Relaxed structures: amorphous SiO2/HfO2 with an oxide layer of 75% Ba and 25% Bi

Each slab has the added oxide between SiO2 below and HfO2 above. Learned potentials melted, quenched and relaxed it. DFT then relaxed only its middle, for up to 12 steps.

A slab (Ba6Bi2Hf24O105Si24), relaxed in r2SCAN:
161
Lattice="10.5 0 0 0 10.5 0 0 0 30" pbc="T T F"
O 3.771 7.743 5.393
O 9.585 5.311 5.496
O 9.465 2.635 5.619
O 9.933 0.17 5.671
O 1.26 6.575 5.67
O 5.697 9.625 5.673
O 1.648 9.165 5.771
O 7.476 1.032 6.034
O 9.752 8.157 6.049
Si 2.315 7.725 6.089
Si 10.224 6.617 6.234
O 6.062 6.858 6.164
Si 5.131 8.196 6.18
Si 9.016 1.282 6.387
O 4.958 1.707 6.37
Si 9.757 3.975 6.425
Si 0.182 9.459 6.387
Si 6.038 0.501 6.496
O 5.662 4.224 6.738
O 0.708 3.971 7.142
Si 4.71 3.021 7.308
O 3.136 3.356 7.336
Si 5.891 5.716 7.338
O 8.655 4.036 7.613
O 2.402 7.455 7.699
O 9.818 6.382 7.806
O 4.741 8.423 7.751
O 9.345 1.273 8.008
O 0.458 9.829 7.963
O 6.136 0.165 8.056
Si 1.774 3.389 8.207
O 4.539 5.926 8.23
O 7.151 5.95 8.327
Si 8.667 5.42 8.447
Si 3.788 7.325 8.506
O 1.317 1.88 8.638
Si 0.189 0.711 8.796
O 5.104 2.772 8.852
Si 5.609 1.102 9.367
O 1.947 4.425 9.443
O 8.825 5.661 10.044
O 4.287 0.644 10.118
O 3.942 7.558 10.106
O 10.362 0.109 10.303
O 6.732 1.591 10.4
O 8.64 8.409 10.431
O 10.346 3.387 10.627
Si 1.123 4.256 10.865
O 6.566 6.71 10.938
Si 8.178 6.892 10.905
Si 9.771 9.32 11.186
Ba 4.913 3.378 11.298
Si 5.057 7.281 11.351
O 0.455 8.279 11.642
O 2.304 3.422 11.702
O 0.917 5.679 11.658
Ba 8.661 2.16 11.803
Ba 3.114 9.901 11.974
O 4.364 5.943 12.081
O 5.159 8.563 12.227
O 8.961 6.686 12.335
Si 0.135 6.849 12.479
O 9.172 10.065 12.507
Si 2.356 3.183 13.317
O 3.461 1.966 13.46
Si 3.785 6.026 13.646
O 0.869 2.768 13.726
O 2.956 7.41 13.745
O 2.913 4.606 13.892
O 8.891 3.742 14.009
O 0.363 6.928 14.052
O 0.669 9.798 14.149
Si 9.57 10.095 14.153
O 9.442 1.215 14.555
Si 9.985 2.781 14.639
O 5.064 5.935 14.601
O 3.254 10.136 14.845
Si 3.811 1.182 14.999
O 8.645 9.165 15.031
Ba 8.569 6.142 15.164
Bi 1.852 8.469 15.245
O 5.356 1.123 15.295
O 2.912 2.204 15.917
O 0.003 3.218 16.106
Ba 6.121 9.222 16.189
Bi 5.195 4.595 16.338
O 3.113 5.225 16.775
O 6.583 6.147 16.757
Hf 1.815 3.626 16.893
Ba 9.969 0.797 17.75
O 7.742 10.033 18.216
O 1.025 4.797 18.348
O 1.774 10.089 18.287
O 1.761 2.364 18.391
O 4.858 10.222 18.448
O 8.008 2.276 18.501
O 4.991 4.985 18.507
O 8.491 4.981 18.531
O 4.802 7.504 18.5
O 4.838 2.255 18.605
O 1.362 7.339 18.556
O 8.484 7.464 18.559
Hf 3.173 6.25 18.803
Hf 6.764 6.177 18.853
Hf 3.19 0.86 18.957
Hf 6.521 0.984 18.997
Hf 10.099 6.185 19.082
O 10.076 9.897 19.892
Hf 8.389 3.523 20.04
Hf 1.349 8.903 19.978
Hf 8.321 8.942 19.992
Hf 1.261 3.512 20.132
Hf 4.872 3.621 20.101
O 3.053 4.737 20.106
Hf 4.867 8.832 20.088
O 6.657 4.73 20.293
O 10.143 2.279 20.433
O 3.14 10.004 20.429
O 10.138 4.793 20.49
O 3.141 7.464 20.491
O 6.603 7.5 20.454
O 6.569 10.054 20.456
O 3.072 2.217 20.559
O 6.571 2.251 20.6
O 10.147 7.503 20.582
O 1.355 3.389 22.197
O 4.861 3.388 22.19
O 8.359 3.389 22.193
O 1.36 8.639 22.207
O 4.862 8.64 22.207
O 8.364 8.643 22.208
O 1.359 0.862 22.394
O 4.86 0.86 22.393
O 8.36 0.861 22.401
O 1.361 6.114 22.394
O 4.861 6.114 22.39
O 8.36 6.116 22.395
Hf 3.11 1.978 22.677
Hf 6.61 1.976 22.678
Hf 10.109 1.979 22.682
Hf 3.111 7.231 22.688
Hf 6.611 7.231 22.687
Hf 10.111 7.232 22.689
Hf 1.36 4.642 23.781
Hf 4.86 4.641 23.775
Hf 8.358 4.64 23.779
Hf 1.36 9.896 23.789
Hf 4.859 9.895 23.79
Hf 8.36 9.893 23.793
O 3.111 3.349 24.146
O 6.609 3.347 24.148
O 3.11 0.545 24.211
O 6.606 0.542 24.214
O 10.111 0.544 24.215
O 10.106 3.349 24.154
O 3.112 5.789 24.208
O 6.608 5.788 24.208
O 10.11 5.789 24.209
O 3.11 8.601 24.161
O 6.611 8.599 24.163
O 10.113 8.601 24.164

A slab (Ba6Bi2Hf24O105Si24), relaxed in r2SCAN:
161
Lattice="10.5 0 0 0 10.5 0 0 0 30" pbc="T T F"
O 0.125 0.099 5.314
O 0.422 7.996 5.372
O 2.744 9.601 5.521
O 8.546 9.056 5.618
O 8.246 1.367 5.739
Si 1.164 9.407 5.78
O 7.656 3.997 5.923
O 8.871 6.288 5.882
Si 9.131 0.048 6.021
Si 9.46 7.758 6.102
O 4.395 0.877 6.471
O 6.388 6.367 6.458
O 4.925 8.612 6.536
Si 7.792 2.586 6.729
Si 7.702 5.45 6.657
Si 3.871 9.848 6.706
O 3.899 6.18 7.179
Si 5.206 7.167 7.219
O 3.931 3.467 7.282
O 6.352 2.299 7.382
O 1.158 9.436 7.392
Si 4.771 2.083 7.514
O 9.624 7.905 7.738
O 9.299 10.493 7.651
O 8.867 2.793 7.94
Si 3.706 4.853 8.114
Si 10.282 9.322 8.198
O 7.91 5.144 8.263
O 3.472 9.816 8.294
O 2.251 5.004 8.813
O 5.641 7.363 8.784
O 4.45 1.598 9.027
Si 8.786 3.986 9.051
O 10.315 4.226 9.408
O 4.688 5.049 9.455
Si 4.388 10.471 9.494
O 0.013 9.53 9.747
O 5.96 10.239 9.827
Si 1.088 5.064 9.984
Si 5.212 6.519 10.082
O 0.482 6.545 10.223
O 7.949 3.511 10.334
O 8.355 0.047 10.809
O 4.088 7.375 10.901
O 3.651 10.097 10.886
O 6.47 6.173 10.982
Si 9.809 9.898 11.14
Si 6.802 0.101 11.204
Ba 3.697 2.999 11.303
O 1.721 4.467 11.323
O 6.579 1.702 11.632
O 1.721 8.521 11.591
Si 3.285 8.634 11.62
O 0.177 0.622 11.822
Si 7.628 2.955 11.805
O 9.537 8.642 12.094
Bi 0.34 7.014 12.224
Si 7.159 5.824 12.42
O 8.754 5.891 12.441
O 6.316 9.634 12.379
O 9.022 2.589 12.613
O 6.838 4.144 12.616
Si 10.191 1.503 13.072
O 3.692 8.56 13.213
O 6.405 6.623 13.587
O 2.918 0.463 13.845
O 0.932 2.267 13.819
O 3.45 3.093 13.753
O 9.495 0.54 14.162
Bi 6.776 8.993 14.346
Si 2.497 1.97 14.352
Ba 4.22 5.546 14.537
Si 3.41 9.551 14.501
Ba 9.31 4.625 14.682
O 6.952 0.677 14.842
O 4.883 9.5 15.245
Si 8.444 0.959 15.359
O 2.543 9.014 15.744
O 2.709 1.9 15.95
O 8.632 2.479 15.917
O 5.774 4.697 16.251
O 9.975 6.334 16.317
O 8.811 0.119 16.678
O 3.367 6.506 16.695
O 5.978 7.629 16.837
Ba 5.504 2.271 16.851
Hf 4.168 8.377 17.138
O 1.984 4.017 17.259
Si 2.1 2.401 17.413
O 0.683 1.671 17.536
Ba 0.296 9.054 17.475
Hf 5.962 5.842 17.814
Hf 9.207 1.828 17.928
O 7.856 5.077 18.037
Hf 9.833 5.827 18.126
Hf 2.742 5.511 18.395
O 3.166 1.878 18.509
O 4.073 9.885 18.463
O 7.475 2.457 18.622
O 4.603 4.462 18.729
O 1.113 6.555 18.702
O 4.301 7.106 18.889
O 9.044 7.486 18.887
O 9.878 3.76 19.084
O 9.262 0.334 19.195
O 1.369 9.827 19.804
Hf 7.772 4.16 19.923
Hf 3.064 0.324 19.986
O 6.658 6.008 20.018
O 2.18 4.275 20.105
Hf 4.348 3.792 20.648
O 6.624 8.524 20.597
Ba 6.724 0.61 20.657
O 1.31 1.725 20.724
O 6.246 3.258 20.663
Hf 8.259 7.396 20.653
Hf 10.379 0.226 20.795
Hf 0.488 3.482 20.831
Hf 4.958 7.488 20.767
O 9.032 5.438 21.115
O 3.938 1.866 21.178
O 3.897 9.176 21.172
O 9.248 2.152 21.258
O 4.089 5.676 21.31
O 9.182 9.107 21.321
O 5.236 0.322 22.907
O 10.489 0.323 22.919
O 5.237 3.829 22.912
O 10.488 3.826 22.92
O 5.236 7.322 22.909
O 10.489 7.32 22.919
O 2.709 0.322 23.105
O 7.961 0.323 23.108
O 2.707 3.826 23.099
O 7.962 3.824 23.109
O 2.706 7.319 23.105
O 7.96 7.324 23.111
Hf 3.826 2.075 23.387
Hf 9.079 2.073 23.399
Hf 3.827 5.573 23.391
Hf 9.079 5.575 23.403
Hf 3.824 9.071 23.389
Hf 9.076 9.073 23.401
Hf 1.244 0.321 24.5
Hf 6.487 0.322 24.493
Hf 1.244 3.822 24.5
Hf 6.49 3.823 24.496
Hf 1.242 7.32 24.503
Hf 6.486 7.323 24.497
O 2.391 2.075 24.916
O 5.194 2.074 24.861
O 7.635 2.073 24.92
O 10.448 2.073 24.873
O 2.391 5.568 24.923
O 5.192 5.582 24.87
O 7.634 5.572 24.924
O 10.446 5.579 24.879
O 2.392 9.07 24.922
O 5.193 9.074 24.862
O 7.635 9.074 24.925
O 10.449 9.075 24.872

A slab (Ba6Bi2Hf24O105Si24), relaxed in r2SCAN:
161
Lattice="10.5 0 0 0 10.5 0 0 0 30" pbc="T T F"
O 7.008 1.477 5.457
O 7.602 4.289 5.49
O 7.91 9.407 5.542
O 3.692 1.853 5.657
O 8.846 6.849 5.715
O 3.615 4.779 5.758
O 2.352 7.379 5.833
O 5.194 10.15 5.861
O 0.074 8.82 6.065
Si 6.789 10.482 6.101
Si 7.038 2.917 6.227
O 2.514 9.981 6.159
Si 9.007 8.393 6.268
Si 3.836 0.393 6.411
Si 3.943 3.288 6.412
Si 7.943 5.652 6.362
Si 2.973 6.073 6.58
Si 1.629 8.667 6.553
O 6.534 6.389 6.674
O 5.534 3.272 6.767
O 1.665 5.462 7.331
O 8.116 2.613 7.393
O 2.869 3.189 7.641
O 4.109 6.675 7.586
O 8.678 5.124 7.726
O 6.96 10.434 7.722
O 0.127 3.354 7.945
O 8.649 8.45 7.866
O 3.984 0.674 8.016
Si 5.672 6.67 8.006
Si 1.584 4.051 8.109
Si 9.042 3.619 8.241
O 1.655 8.47 8.18
Si 7.398 9.168 8.642
O 6.181 8.06 8.701
O 1.453 0.466 8.928
O 5.913 5.393 8.974
Si 3.023 0.759 9.31
Si 1.431 9.402 9.424
O 1.874 4.345 9.63
O 8.845 3.636 9.823
O 7.743 9.665 10.108
O 2.932 9.733 10.298
O 0.352 8.764 10.363
O 3.25 1.759 10.482
Si 5.687 4.99 10.541
O 4.416 3.969 10.603
Si 1.432 4.869 11.083
O 6.902 4.212 11.204
O 10.399 5.069 11.194
Si 8.733 4.5 11.28
O 5.086 6.288 11.328
O 2.35 6.175 11.398
Si 3.495 3.032 11.481
O 8.288 6.117 11.532
Si 7.796 9.912 11.729
Si 0.036 9.029 11.947
O 2.06 3.615 11.979
O 9.44 10.21 11.986
Si 3.004 9.552 12.067
Si 3.731 6.547 12.181
O 6.909 0.531 12.338
O 3.684 8.165 12.305
O 7.583 8.462 12.473
O 1.442 9.655 12.5
O 8.951 3.573 12.588
O 10.074 7.72 12.699
O 4.235 2.571 12.832
Si 8.511 7.11 12.764
O 3.822 0.117 12.881
Ba 10.476 1.796 13.508
Ba 6.787 2.78 13.489
O 3.764 5.902 13.626
Si 3.792 1.415 13.929
O 8.215 6.654 14.254
O 2.342 1.583 14.521
O 8.835 0.387 15.059
O 4.923 1.203 15.058
Ba 7.189 8.958 15.222
O 4.645 4.074 15.567
Hf 3.853 5.895 15.626
O 10.032 2.761 15.94
O 2.085 6.793 15.994
O 5.128 7.309 15.987
O 7.38 3.007 16.183
Ba 8.917 5.158 16.282
Ba 3.526 9.584 16.362
Hf 8.698 1.454 16.613
Ba 1.831 2.717 16.85
Bi 5.462 2.695 16.932
O 6.812 0.417 17.18
O 1.583 0.196 17.294
O 0.462 4.896 17.838
O 3.406 5.366 17.799
Hf 1.624 6.538 17.922
O 7.904 7.616 17.869
Bi 5.976 6.816 18.197
O 9.695 0.747 18.305
O 10.444 7.916 18.438
O 4.206 1.014 18.464
O 2.482 8.305 18.485
O 5.111 8.741 18.609
Hf 0.785 9.74 18.762
Hf 6.077 0.125 19.011
O 8.688 4.416 18.982
O 5.694 4.451 19.078
O 7.107 1.839 19.632
O 2.125 3.086 19.568
Hf 0.145 4.546 19.797
Hf 3.65 4.687 19.84
Hf 8.749 7.893 19.773
O 1.871 5.748 19.868
O 7.621 9.691 19.863
Hf 8.836 1.015 20.117
Hf 3.191 1.422 20.124
Hf 3.64 8.482 20.092
O 7.221 6.501 20.193
O 2.178 10.129 20.185
Hf 7.279 4.534 20.255
O 4.405 6.551 20.463
O 10.004 9.783 20.511
O 9.943 2.75 20.593
O 9.889 6.298 20.583
O 4.715 10.121 20.64
O 4.496 2.9 20.652
O 3.38 1.149 22.212
O 8.63 1.132 22.211
O 3.381 4.643 22.205
O 8.63 4.633 22.206
O 8.63 8.136 22.209
O 3.38 8.152 22.208
O 0.659 1.143 22.407
O 5.91 1.14 22.404
O 0.659 4.64 22.407
O 5.909 4.64 22.401
O 0.657 8.145 22.408
O 5.909 8.143 22.403
Hf 4.794 2.891 22.69
Hf 10.045 2.89 22.693
Hf 4.797 6.392 22.687
Hf 10.047 6.389 22.692
Hf 4.793 9.893 22.694
Hf 10.043 9.892 22.696
Hf 2.13 1.145 23.798
Hf 7.379 1.135 23.796
Hf 2.135 4.643 23.793
Hf 7.382 4.635 23.791
Hf 2.132 8.146 23.795
Hf 7.38 8.136 23.794
O 0.984 2.895 24.223
O 3.428 2.898 24.167
O 6.233 2.889 24.218
O 8.674 2.884 24.164
O 0.99 6.395 24.218
O 3.43 6.395 24.159
O 6.237 6.389 24.215
O 8.679 6.38 24.164
O 0.983 9.897 24.224
O 3.425 9.897 24.169
O 6.232 9.888 24.222
O 8.674 9.881 24.17

A slab (Ba6Bi2Hf24O105Si24), relaxed in r2SCAN:
161
Lattice="10.5 0 0 0 10.5 0 0 0 30" pbc="T T F"
O 9.705 2.914 5.435
O 0.666 5.363 5.354
O 2.442 7.147 5.723
O 4.953 0.424 5.794
O 10.183 0.298 5.862
O 7.594 1.298 5.873
O 0.193 8.203 5.96
O 2.316 9.972 5.96
Si 9.18 1.547 6.212
Si 10.303 4.247 6.169
O 4.221 5.457 6.202
Si 0.956 6.766 6.177
O 5.508 2.968 6.329
O 4.506 8.368 6.422
Si 0.749 9.684 6.426
Si 6.073 1.426 6.476
O 6.653 5.391 6.467
Si 3.874 9.891 6.497
O 9.153 5.271 6.628
Si 3.725 6.947 6.659
Si 5.353 4.503 6.846
O 0.578 3.699 7.49
Si 7.882 5.614 7.472
O 9.308 1.839 7.811
O 0.909 6.389 7.776
O 6.154 0.969 8.042
O 7.91 7.113 8.123
O 0.769 9.697 8.059
O 3.804 10.355 8.061
O 3.369 6.848 8.255
O 5.13 4.514 8.467
Si 10.492 2.656 8.586
O 7.689 4.542 8.693
Si 4.909 0.551 9.011
O 1.204 1.643 8.964
Si 2.011 6.292 8.962
Si 1.032 0.068 9.412
Si 6.314 4.748 9.547
O 4.378 1.967 9.622
O 2.165 4.83 9.678
Si 7.627 7.295 9.726
O 7.166 8.797 9.842
O 9.851 3.292 9.927
O 10.059 10.287 10.022
O 6.402 6.265 10.149
O 1.54 7.276 10.17
O 5.17 10.137 10.275
O 2.153 10.237 10.567
O 6.051 3.776 10.777
O 8.796 7.089 10.813
Si 4.848 2.674 11.001
Si 6.565 9.767 10.966
O 7.687 0.433 11.081
Si 2.273 4.413 11.258
Si 9.266 0.118 11.358
Si 9.964 3.135 11.558
O 3.588 3.548 11.565
O 1.007 3.623 11.847
Si 1.592 7.124 11.786
O 9.877 1.515 11.904
O 5.355 1.721 12.124
O 2.491 5.798 12.112
Si 2.468 9.988 12.195
Si 9.201 7.627 12.32
O 9.361 9.293 12.314
O 6.306 9.065 12.389
O 8.906 3.854 12.511
O 0.167 6.933 12.499
O 2.251 8.4 12.452
O 3.989 10.131 12.754
O 1.66 0.421 13.168
Bi 7.28 2.218 13.401
Ba 5.908 6.049 13.516
O 8.289 7.186 13.531
Si 5.271 9.548 13.605
Ba 3.736 1.989 14.205
O 6.039 3.585 14.29
O 5.912 0.232 14.514
O 4.899 8.247 14.454
Bi 10.388 1.282 14.678
Ba 9.077 4.932 15.047
O 1.366 2.733 15.1
O 8.412 2.182 15.329
Ba 8.056 8.615 15.966
O 6.908 6.221 16.093
Ba 2.849 7.946 16.136
O 10.448 0.065 16.377
O 3.002 5.277 16.6
Hf 1.962 3.588 16.818
O 0.169 4.447 16.819
O 9.686 6.986 16.765
O 3.692 1.947 16.917
Ba 6.401 1.466 16.978
Hf 6.54 5.957 17.961
O 4.791 7.235 18.071
O 4.726 10.026 18.129
O 1.381 1.927 18.202
Hf 10.331 5.927 18.213
O 8.555 10.054 18.246
O 5.052 4.562 18.289
O 8.351 4.891 18.329
O 1.64 7.024 18.307
O 1.65 9.799 18.295
Hf 10.359 0.45 18.374
Hf 3.161 0.764 18.507
O 1.743 4.477 18.727
Hf 3.356 5.878 18.727
O 7.149 7.599 18.981
O 6.749 2.408 19.366
O 9.833 2.158 19.525
O 10.09 7.489 19.716
Hf 4.965 8.757 19.683
Hf 8.44 8.836 19.848
O 3.354 2.238 19.865
Hf 8.341 3.589 19.872
Hf 1.494 8.443 19.863
Hf 1.191 3.104 19.98
Hf 5.075 3.42 19.96
O 3.309 7.486 20.099
O 10.244 4.581 20.332
O 3.301 9.992 20.314
O 10.36 9.985 20.258
O 3.52 4.795 20.438
O 6.694 4.764 20.424
O 6.678 9.77 20.404
O 1.513 3.522 22.011
O 5.016 3.52 22.006
O 8.515 3.524 22.006
O 1.522 8.773 21.993
O 5.016 8.771 22.004
O 8.515 8.773 21.997
O 1.52 0.802 22.19
O 5.021 0.799 22.202
O 8.517 0.801 22.197
O 1.521 6.048 22.195
O 5.019 6.047 22.196
O 8.519 6.051 22.194
Hf 3.269 4.932 22.489
Hf 6.769 4.934 22.485
Hf 10.268 4.936 22.49
Hf 3.268 10.185 22.481
Hf 6.769 10.185 22.487
Hf 10.269 10.188 22.476
Hf 1.518 2.267 23.591
Hf 5.019 2.271 23.591
Hf 8.519 2.272 23.59
Hf 1.522 7.524 23.579
Hf 5.02 7.518 23.586
Hf 8.52 7.523 23.582
O 10.27 8.819 23.946
O 3.265 1.122 24.01
O 6.771 1.122 24.018
O 10.271 1.124 24.007
O 3.268 3.564 23.965
O 6.766 3.565 23.96
O 10.262 3.568 23.967
O 3.271 6.374 24.011
O 6.77 6.372 24.01
O 10.271 6.379 24.009
O 3.263 8.816 23.956
O 6.772 8.813 23.959

A slab (Ba6Bi2Hf24O105Si24), relaxed in r2SCAN:
161
Lattice="10.5 0 0 0 10.5 0 0 0 30" pbc="T T F"
O 9.567 7.525 5.224
O 6.724 8.22 5.203
O 1.742 6.793 5.68
O 4.538 7.1 5.724
Si 8.147 7.855 5.992
Si 5.357 8.448 6.141
Si 0.199 6.823 6.203
O 7.968 3.675 6.373
O 10.166 5.298 6.452
Si 3.17 6.574 6.452
O 4.016 9.436 6.484
O 6.979 1.038 6.665
O 5.403 3.307 6.653
O 3.407 5.007 6.704
O 7.877 6.436 6.837
O 8.493 9.266 6.774
Si 6.842 2.643 7.001
Si 8.683 5.002 7.058
O 6.141 8.973 7.498
Si 7.304 10.127 7.486
Si 4.506 4.257 7.62
O 0.11 7.643 7.605
O 3.148 7.397 7.857
Si 3.329 9.028 7.932
O 1.824 9.548 8.181
O 5.345 5.358 8.533
O 6.963 2.756 8.611
O 3.683 3.305 8.631
O 8.854 4.557 8.632
Si 0.592 8.653 8.768
O 7.638 0.006 9.013
O 4.172 9.455 9.248
O 9.391 1.949 9.258
O 10.077 9.801 9.252
Si 8.326 3.191 9.437
Ba 1.191 4.002 9.56
Si 9.036 0.42 9.76
O 4.933 1.346 9.936
Si 4.375 2.832 10.144
Si 4.99 5.484 10.136
O 0.702 7.63 10.053
O 3.455 5.679 10.473
Si 4.377 10.422 10.531
O 5.428 3.95 10.619
O 6.083 6.552 10.624
O 8.585 7.517 10.811
O 0.875 1.943 10.859
O 8.405 3.575 10.986
O 2.941 0.216 11.215
Si 10.112 7.121 11.168
O 8.755 0.486 11.318
O 3.205 2.82 11.263
O 10.217 5.48 11.288
Si 2.158 1.577 11.65
Si 7.285 6.903 11.624
O 5.454 9.865 11.569
Si 9.037 4.553 12.185
O 7.826 5.618 12.417
O 0.122 7.654 12.605
O 6.718 7.893 12.721
Si 8.594 0.496 12.927
Ba 2.555 6.179 12.907
Si 5.449 8.881 12.882
O 4.037 8.167 13.014
O 7.167 1.102 13.341
O 1.976 1.579 13.263
O 8.84 9.453 13.355
O 9.614 3.999 13.507
O 9.809 1.311 13.662
Si 10.178 8.694 13.819
O 0.932 9.773 13.81
Si 0.799 0.878 14.15
O 5.771 9.636 14.291
Si 6.342 0.65 14.764
O 4.975 1.415 15.051
O 2.951 6.7 15.236
O 10.093 7.999 15.208
Ba 3.327 9.284 15.276
O 1.07 1.143 15.696
O 7.457 0.683 15.882
Ba 8.92 2.697 16.012
Ba 3.249 2.52 16.471
Bi 5.94 6.045 16.904
Bi 9.592 6.709 16.904
O 7.478 4.662 17.12
O 1.032 4.827 17.108
Hf 2.486 6.378 17.087
O 4.193 4.903 17.212
O 0.898 7.471 17.433
O 3.433 8.262 17.731
Ba 0.705 9.85 18.081
O 8.951 8.191 18.475
O 2.905 0.519 18.672
O 9.098 0.531 18.803
O 9.494 3.197 18.768
O 6.041 8.382 18.848
O 5.964 0.394 18.931
O 2.543 3.198 18.89
O 5.936 3.235 19.013
O 9.503 5.683 18.981
O 5.959 5.768 18.979
O 2.547 5.753 19.121
Hf 4.329 9.596 19.116
Hf 7.753 4.304 19.249
Hf 0.739 4.368 19.169
Hf 7.654 9.657 19.253
Hf 4.223 4.331 19.409
O 0.722 8.139 20.288
Hf 2.469 1.641 20.405
Hf 9.525 1.698 20.407
Hf 9.479 7.109 20.437
Hf 5.967 1.75 20.477
Hf 5.989 7.101 20.512
O 4.086 8.148 20.533
O 0.739 2.889 20.576
Hf 2.342 7.076 20.59
O 7.779 2.845 20.666
O 0.751 0.431 20.835
O 4.189 2.835 20.786
O 7.757 8.211 20.762
O 4.226 0.296 20.908
O 7.686 0.339 20.944
O 0.706 5.624 20.916
O 7.688 5.636 20.862
O 4.33 5.632 20.974
O 2.471 1.506 22.584
O 5.983 1.507 22.581
O 9.476 1.513 22.581
O 2.479 6.756 22.576
O 5.974 6.758 22.578
O 9.475 6.761 22.576
O 2.477 4.226 22.772
O 5.976 4.229 22.768
O 9.476 4.233 22.776
O 2.474 9.479 22.773
O 5.975 9.48 22.777
O 9.475 9.483 22.772
Hf 0.725 0.098 23.065
Hf 4.225 0.093 23.064
Hf 7.725 0.099 23.066
Hf 0.727 5.345 23.059
Hf 4.226 5.344 23.059
Hf 7.725 5.347 23.058
Hf 2.475 2.759 24.167
Hf 5.976 2.761 24.163
Hf 9.475 2.76 24.167
Hf 2.474 8.006 24.162
Hf 5.974 8.008 24.165
Hf 9.474 8.011 24.16
O 0.723 1.465 24.542
O 4.228 1.464 24.533
O 7.729 1.466 24.541
O 0.727 6.714 24.53
O 4.226 6.712 24.534
O 7.724 6.715 24.533
O 0.726 3.908 24.59
O 4.226 3.906 24.589
O 7.723 3.909 24.588
O 0.723 9.156 24.589
O 4.222 9.154 24.592
O 7.725 9.157 24.591

A slab (Ba6Bi2Hf24O105Si24), relaxed in r2SCAN:
161
Lattice="10.5 0 0 0 10.5 0 0 0 30" pbc="T T F"
O 8.241 4.316 5.297
O 5.349 4.508 5.429
O 0.232 5.026 5.416
O 10.277 2.437 5.818
O 2.716 5.594 5.83
O 0.695 7.567 5.886
Si 9.689 3.949 6.002
Si 6.854 4.629 6.111
O 0.072 10.287 6.065
Si 1.188 6.043 6.234
O 2.595 9.152 6.245
O 8.18 1.117 6.259
Si 3.985 4.705 6.355
O 5.634 1.477 6.478
Si 9.772 1.103 6.617
O 3.477 3.138 6.593
O 6.851 6.189 6.621
Si 0.996 9.025 6.553
O 5.046 8.304 7.058
Si 7.044 1.832 7.173
Si 4.295 1.884 7.291
O 6.988 3.467 7.263
Si 3.743 9.258 7.395
O 3.729 0.395 7.608
O 9.613 4.097 7.63
O 4.532 5.652 7.605
Si 5.669 6.847 7.561
O 0.929 5.877 7.845
O 0.747 9.041 8.164
O 9.845 1.242 8.268
O 7.288 1.22 8.669
O 4.702 2.615 8.675
Si 10.188 5.199 8.668
O 3.22 8.6 8.788
O 8.946 6.193 8.952
O 6.398 7.083 8.986
Si 1.724 8.928 9.425
Si 0.344 1.193 9.586
Si 5.974 1.768 9.628
O 1.399 2.473 9.573
Si 7.685 6.585 9.886
O 1.336 10.423 10.006
O 10.475 4.591 10.117
O 2.515 4.906 10.27
O 1.515 7.608 10.334
O 5.3 0.61 10.482
Si 1.321 3.817 10.507
O 6.536 2.893 10.662
O 9.805 1.377 10.822
O 8.151 7.821 10.818
O 7.199 5.405 10.871
Si 2.546 6.436 10.935
O 4.029 7.008 10.964
Bi 5.051 8.761 11.539
Si 6.707 4.116 11.731
O 1.294 3.301 12.023
Ba 3.887 2.213 12.124
O 9.461 9.631 12.133
O 3.38 9.982 12.205
Si 9.708 0.683 12.282
Si 8.714 8.198 12.308
O 1.89 6.154 12.375
O 5.391 4.271 12.604
O 7.919 3.845 12.831
O 9.933 7.224 12.784
O 0.578 1.025 13.102
O 8.488 1.304 13.189
O 7.478 8.256 13.317
Si 0.95 7.01 13.366
Si 0.969 2.593 13.479
O 4.47 8.303 13.657
O 1.677 8.451 13.662
Si 3.102 9.255 13.67
Si 8.516 2.805 13.921
O 10.1 3.158 14.144
O 2.312 2.711 14.283
Ba 6.407 6.012 14.698
O 0.846 6.125 14.681
Ba 6.251 10.022 14.941
O 3.126 10.329 14.878
O 7.728 2.607 15.309
O 8.747 5.063 15.891
Bi 9.979 6.693 16.184
Ba 9.668 0.096 16.405
O 7.157 7.696 16.372
Ba 2.569 3.771 16.578
O 4.588 8.969 16.662
Hf 2.94 10.139 16.958
Hf 8.077 3.674 17.164
O 6.303 4.777 17.156
O 0.867 5.552 17.213
O 1.712 1.345 17.358
O 1.437 8.966 17.427
O 7.147 10.259 17.375
O 9.483 2.232 17.622
Hf 6.2 8.533 17.788
O 4.051 0.213 18.526
O 9.197 4.583 18.646
O 4.138 3.781 18.767
O 4.941 6.95 18.828
O 9.802 7.267 18.829
Hf 0.494 1.851 19.005
Hf 5.691 5.008 19.028
O 10.258 10.495 18.959
Hf 0.487 5.504 19.138
O 7.063 3.232 19.186
O 1.481 3.788 19.341
Hf 0.667 8.755 19.353
O 7.237 8.457 19.598
O 1.89 6.802 19.686
Ba 7.64 0.48 19.974
O 2.12 1.596 20.315
O 2.327 9.135 20.347
Hf 3.616 0.204 20.418
Hf 8.458 3.949 20.437
O 7.19 5.625 20.377
Hf 3.677 7.341 20.402
Hf 3.217 3.396 20.452
Hf 8.491 7.279 20.453
O 9.673 2.291 20.641
O 4.63 1.98 20.941
O 4.312 5.37 20.873
O 9.841 5.501 20.941
O 4.763 9.013 20.947
O 9.85 8.759 20.956
O 3.361 0.229 22.572
O 8.611 0.232 22.574
O 3.363 3.736 22.573
O 8.612 3.729 22.574
O 3.362 7.231 22.573
O 8.611 7.233 22.573
O 0.638 0.229 22.77
O 5.892 0.232 22.77
O 0.642 3.73 22.77
O 5.891 3.731 22.771
O 0.64 7.227 22.77
O 5.891 7.232 22.769
Hf 4.779 1.98 23.054
Hf 10.027 1.981 23.056
Hf 4.777 5.482 23.056
Hf 10.027 5.478 23.057
Hf 4.777 8.982 23.055
Hf 10.026 8.978 23.056
Hf 2.113 0.229 24.157
Hf 7.365 0.231 24.161
Hf 2.115 3.73 24.16
Hf 7.364 3.73 24.16
Hf 2.114 7.228 24.16
Hf 7.363 7.231 24.159
O 3.411 1.982 24.525
O 8.662 1.984 24.531
O 3.411 5.484 24.532
O 8.659 5.481 24.528
O 3.412 8.98 24.53
O 8.662 8.981 24.532
O 0.97 1.98 24.583
O 6.219 1.98 24.585
O 0.968 5.479 24.586
O 6.217 5.482 24.584
O 0.97 8.979 24.58
O 6.22 8.983 24.583
